Relaxed structures from a DFT study of a free-standing 0.84 nm thick (10-10) film of MoP (P-6m2); 6 atomic layers, unlike faces with the top one P-terminated, with 9.7 N atoms/nm² adsorbed in an ordered layer on the top face

They can include metastable forms, forms that only their symmetry keeps from distorting, and reference structures, such as a clean host or a free molecule. Many lattices were held, and may come from another functional.

A film (3 Mo, 1 N and 3 P atoms), relaxed in PBEsol:
7
Lattice="3.1801 0 0 0 3.2359 0 0 0 21.5" pbc="T T F"
Mo 0.005 3.014 7.826
P 1.595 1.399 8.46
Mo 0.005 1.39 10.362
P 1.595 3.01 11.265
Mo 0.005 3.087 13.147
P 1.595 1.377 14.165
N 1.595 2.951 14.83

A film (3 Mo, 1 N and 3 P atoms), relaxed in PBEsol:
7
Lattice="3.1801 0 0 0 3.2359 0 0 0 21.5" pbc="T T F"
Mo 0.008 3.015 7.73
P 1.598 1.397 8.357
Mo 0.008 1.397 10.237
P 1.598 3.015 11.196
Mo 0.008 3.015 13.044
P 1.598 1.397 14.047
N 0.008 1.397 14.756

A film (3 Mo, 1 N and 3 P atoms), relaxed in r2SCAN:
7
Lattice="3.1801 0 0 0 3.2359 0 0 0 21.5" pbc="T T F"
Mo 0.008 3.015 7.679
P 1.598 1.397 8.317
Mo 0.008 1.397 10.214
P 1.598 3.015 11.193
Mo 0.008 3.015 13.072
P 1.598 1.397 14.085
N 0.008 1.397 14.807

A film (3 Mo, 1 N and 3 P atoms), relaxed in r2SCAN:
7
Lattice="3.1801 0 0 0 3.2359 0 0 0 21.5" pbc="T T F"
Mo 3.146 0.102 7.749
P 1.556 1.716 8.383
Mo 3.146 1.731 10.303
P 1.556 0.106 11.228
Mo 3.146 0.003 13.146
P 1.556 1.796 14.185
N 1.556 0.26 14.846
